Relaxed structures from a DFT study of these cases:
- bulk wurtzite GaN; stress-free
- bulk AlB2-type ZrB2; stress-free
- a shorted capacitor of wurtzite GaN (0001) between B-ended ZrB2(0001) electrodes; 8 cation planes thick, AlB2-type ZrB2 strained to fit the film, abrupt single-domain model

They can include metastable forms, forms that only their symmetry keeps from distorting, and reference structures, such as a clean host or a free molecule. Many lattices were held, and may come from another functional. Learned potentials proposed many of the starting structures, and made any amorphous part.

A periodic stack of film and electrode (8 B, 8 Ga, 8 N and 3 Zr atoms), relaxed in r2SCAN+rVV10 with its third lattice vector free:
27
Lattice="3.1813 0 0 -1.5906 2.7551 0 -0.0285 0.0074 33.2976" pbc="T T T"
Ga 1.587 2.752 0.011
N 1.588 2.754 1.951
Ga 1.589 0.917 2.609
N 1.588 0.916 4.546
Ga 1.588 2.753 5.199
N 1.587 2.751 7.137
Ga 1.587 0.914 7.79
N 1.588 0.905 9.728
Ga 1.588 2.74 10.381
N -1.595 2.747 12.319
Ga 1.586 0.911 12.974
N 1.591 0.908 14.912
Ga -1.59 2.744 15.568
N -1.59 2.749 17.504
Ga 1.592 0.913 18.184
B 1.569 0.924 20.372
B -0.025 1.842 20.4
Zr 3.157 0.005 22.101
B 1.564 0.925 23.857
B -0.024 1.84 23.861
Zr 1.566 2.759 25.614
B 1.563 0.925 27.37
B -0.027 1.841 27.397
Zr 1.56 2.761 29.233
B 1.559 0.926 30.628
B -0.03 1.844 31.07
N -0.033 1.84 32.656
